Relaxed structures: CaIr2O6

Films of CaIr2O6 with (10-11) faces were cut to different thicknesses. Each has the bulk's composition, and bare surfaces. Indices refer to the conventional cell of the ordered crystal (P-31m). The in-plane lattice was held at the bulk's, and all atoms relaxed.

CaIr2O6 (P-31m), spin-polarized, relaxed in r2SCAN+D3(BJ)-ATM:
{"group": "P-31m", "cell": {"a": 5.227, "c": 4.851}, "sites": [["Ca", "1a", 0, 0, 0], ["Ir", "2d", "1/3", "2/3", 0.5], ["O", "6k", 0, 0.3642, 0.287]]}

The (10-11) surface of CaIr2O6 (P-31m), 6.6 Å film, spin-polarized, relaxed in r2SCAN (doubtful):
18
Lattice="7.1574 0.0242 0 -1.9286 4.8634 0 0 0 18.5658" pbc="T T F"
O 6.615 0.777 6.55
O 1.517 2.732 6.644
Ir -0.193 2.582 7.151
O 4.993 2.89 7.294
Ca 3.239 1.311 7.68
O -0.303 4.456 7.86
Ir 4.92 4.65 8.144
O 2.952 4.762 8.594
O -0.204 1.677 8.821
O 2.86 2.19 9.745
O 4.934 3.993 9.972
Ir 2.966 4.105 10.422
O 1.031 4.275 10.706
Ca -0.582 2.557 10.886
O 4.821 1.002 11.272
Ir 2.85 1.286 11.415
O 1.14 1.135 11.922
O 3.199 3.114 12.016

The (10-11) surface of CaIr2O6 (P-31m), 6.6 Å film, spin-polarized, relaxed in PBEsol (doubtful):
18
Lattice="7.105 0 0 -1.931 4.8693 0 0 0 18.5658" pbc="T T F"
O 6.537 1.002 6.579
O 1.627 2.941 6.801
Ir -0.095 2.724 7.201
O 5.016 3.018 7.354
Ca 3.318 1.364 7.664
O -0.326 4.62 7.668
Ir 4.857 4.752 8.15
O 2.942 4.75 8.589
O -0.15 1.711 8.828
O 2.774 2.147 9.738
O 4.856 3.978 9.977
Ir 2.941 3.976 10.416
Ca -0.694 2.495 10.902
O 1.019 4.107 10.898
O 4.713 0.841 11.212
Ir 2.719 1.134 11.364
O 0.997 0.917 11.765
O 3.192 2.857 11.987

The (10-11) surface of CaIr2O6 (P-31m), 6.6 Å film, spin-polarized, relaxed in r2SCAN+D3(BJ)-ATM (doubtful):
18
Lattice="7.1312 0.0163 0 -1.9269 4.8592 0 0 0 18.5658" pbc="T T F"
O 6.579 0.823 6.552
O 1.519 2.706 6.655
Ir -0.2 2.642 7.183
O 4.952 2.942 7.29
Ca 3.269 1.346 7.615
O -0.299 4.522 7.86
Ir 4.907 4.699 8.168
O 2.946 4.763 8.593
O -0.228 1.728 8.845
O 2.871 2.131 9.72
O 4.901 3.972 9.973
Ir 2.94 4.037 10.397
O 1.015 4.196 10.706
Ca -0.626 2.514 10.95
O 4.822 0.934 11.276
Ir 2.843 1.217 11.383
O 1.124 1.154 11.91
O 3.195 3.053 12.014

The (10-11) surface of CaIr2O6 (P-31m), 9.9 Å film, spin-polarized, relaxed in PBEsol:
27
Lattice="7.105 0 0 -1.931 4.8693 0 0 0 21.8628" pbc="T T F"
O 6.534 0.939 6.541
O 1.593 2.884 6.771
Ir -0.128 2.666 7.164
O 4.996 2.963 7.316
O -0.341 4.563 7.64
Ca 3.242 1.353 7.729
Ir 4.846 4.695 8.113
O 2.926 4.709 8.553
O -0.161 1.66 8.784
O 2.732 2.121 9.782
O 4.845 3.972 9.953
Ir 2.936 3.979 10.364
O 1.007 4.263 10.671
Ca -0.619 2.572 10.931
O 4.86 0.882 11.192
Ir 2.931 1.165 11.499
O 1.022 1.172 11.91
O 3.135 3.023 12.08
O -1.077 3.485 13.079
O 2.942 0.435 13.309
Ir 1.022 0.449 13.75
Ca 2.625 3.791 14.134
O 6.209 0.582 14.223
O 0.871 2.181 14.547
Ir 5.995 2.478 14.699
O 4.274 2.261 15.092
O -0.667 4.205 15.322

The (10-11) surface of CaIr2O6 (P-31m), 9.9 Å film, spin-polarized, relaxed in r2SCAN+D3(BJ)-ATM (doubtful):
27
Lattice="7.1312 0.0163 0 -1.9269 4.8592 0 0 0 21.8628" pbc="T T F"
O 6.493 0.823 6.518
O 1.458 2.766 6.659
Ir -0.259 2.602 7.138
O 4.92 2.92 7.247
Ca 3.179 1.331 7.703
O -0.375 4.492 7.815
Ir 4.835 4.678 8.117
O 2.906 4.702 8.54
O -0.215 1.671 8.783
O 2.729 2.098 9.777
O 4.847 3.901 9.927
Ir 2.935 3.976 10.367
O 1.021 4.234 10.694
Ca -0.615 2.568 10.931
O 4.879 0.918 11.169
Ir 2.965 1.175 11.496
O 1.054 1.25 11.936
O 3.172 3.054 12.086
O -1.015 3.464 13.079
O 2.995 0.45 13.323
Ir 1.066 0.474 13.746
O 6.276 0.659 14.048
Ca 2.722 3.82 14.16
O 0.981 2.231 14.616
Ir -0.971 2.534 14.725
O 4.443 2.386 15.204
O -0.593 4.329 15.345

The (10-11) surface of CaIr2O6 (P-31m), 13.2 Å film, spin-polarized, relaxed in r2SCAN (doubtful):
36
Lattice="7.1574 0.0242 0 -1.9286 4.8634 0 0 0 25.1598" pbc="T T F"
O 6.474 0.836 6.509
O 1.403 2.771 6.652
Ir -0.311 2.605 7.139
O 4.893 2.935 7.22
Ca 3.145 1.329 7.657
O -0.428 4.498 7.812
Ir 4.804 4.688 8.103
O 2.87 4.7 8.506
O -0.287 1.67 8.781
O 2.688 2.083 9.729
O 4.805 3.889 9.901
Ir 2.892 3.955 10.328
O 0.998 4.196 10.674
Ca -0.7 2.561 10.995
O 4.828 0.893 11.138
Ir 2.917 1.158 11.451
O 1.025 1.178 11.862
O 3.154 3.015 12.045
O -1.112 3.423 13.115
O 2.945 0.396 13.298
Ir 1.054 0.416 13.709
O 6.3 0.705 14.022
Ca 2.742 3.877 14.165
O 1.044 2.242 14.486
Ir -0.85 2.483 14.832
O 4.394 2.573 15.258
O -0.646 4.355 15.431
O 2.329 4.768 16.379
O 6.33 1.762 16.654
Ir 4.395 1.774 17.057
O 2.47 1.94 17.348
Ca 0.825 0.246 17.503
O 4.306 3.527 17.94
Ir 2.353 3.833 18.021
O 0.639 3.667 18.508
O 4.654 0.763 18.651

The (10-11) surface of CaIr2O6 (P-31m), 13.2 Å film, spin-polarized, relaxed in PBEsol (doubtful):
36
Lattice="7.105 0 0 -1.931 4.8693 0 0 0 25.1598" pbc="T T F"
O 6.541 0.955 6.547
O 1.606 2.887 6.789
Ir -0.118 2.679 7.182
O 5.005 2.973 7.319
O -0.334 4.576 7.639
Ca 3.261 1.354 7.716
Ir 4.852 4.708 8.115
O 2.934 4.697 8.539
O -0.168 1.667 8.797
O 2.721 2.106 9.77
O 4.841 3.968 9.948
Ir 2.932 3.96 10.349
O 1.008 4.252 10.618
Ca -0.651 2.586 10.984
O 4.846 0.858 11.175
Ir 2.929 1.14 11.472
O 1.014 1.137 11.876
O 3.129 3 12.044
O -1.124 3.43 13.115
O 2.922 0.424 13.284
Ir 1.008 0.421 13.688
O 6.195 0.703 13.985
Ca 2.657 3.844 14.176
O 0.998 2.179 14.542
Ir -0.926 2.471 14.811
O 4.269 2.462 15.211
O -0.716 4.325 15.39
O 2.173 4.763 16.363
O 6.177 1.733 16.621
Ir 4.258 1.722 17.045
Ca 0.676 0.207 17.444
O 2.34 1.854 17.521
O 4.106 3.457 17.841
Ir 2.123 3.751 17.978
O 0.399 3.544 18.371
O 4.5 0.606 18.613

The (10-11) surface of CaIr2O6 (P-31m), 13.2 Å film, spin-polarized, relaxed in r2SCAN+D3(BJ)-ATM (doubtful):
36
Lattice="7.1312 0.0163 0 -1.9269 4.8592 0 0 0 25.1598" pbc="T T F"
O 6.468 0.837 6.521
O 1.423 2.783 6.662
Ir -0.289 2.612 7.152
O 4.892 2.934 7.232
Ca 3.155 1.332 7.664
O -0.408 4.504 7.827
Ir 4.8 4.685 8.115
O 2.867 4.696 8.514
O -0.268 1.676 8.794
O 2.684 2.079 9.732
O 4.798 3.883 9.913
Ir 2.888 3.948 10.334
O 0.992 4.191 10.675
Ca -0.692 2.559 10.997
O 4.821 0.888 11.144
Ir 2.91 1.152 11.453
O 1.017 1.172 11.86
O 3.143 3.005 12.049
O -1.115 3.423 13.111
O 2.937 0.396 13.3
Ir 1.044 0.416 13.707
O 6.265 0.697 14.016
Ca 2.719 3.868 14.162
O 1.035 2.236 14.484
Ir -0.861 2.479 14.826
O 4.36 2.56 15.247
O -0.657 4.349 15.428
O 2.295 4.751 16.366
O 6.292 1.747 16.646
Ir 4.359 1.759 17.045
O 2.436 1.923 17.333
Ca 0.799 0.237 17.496
O 4.267 3.51 17.928
Ir 2.316 3.815 18.008
O 0.605 3.644 18.498
O 4.618 0.747 18.639
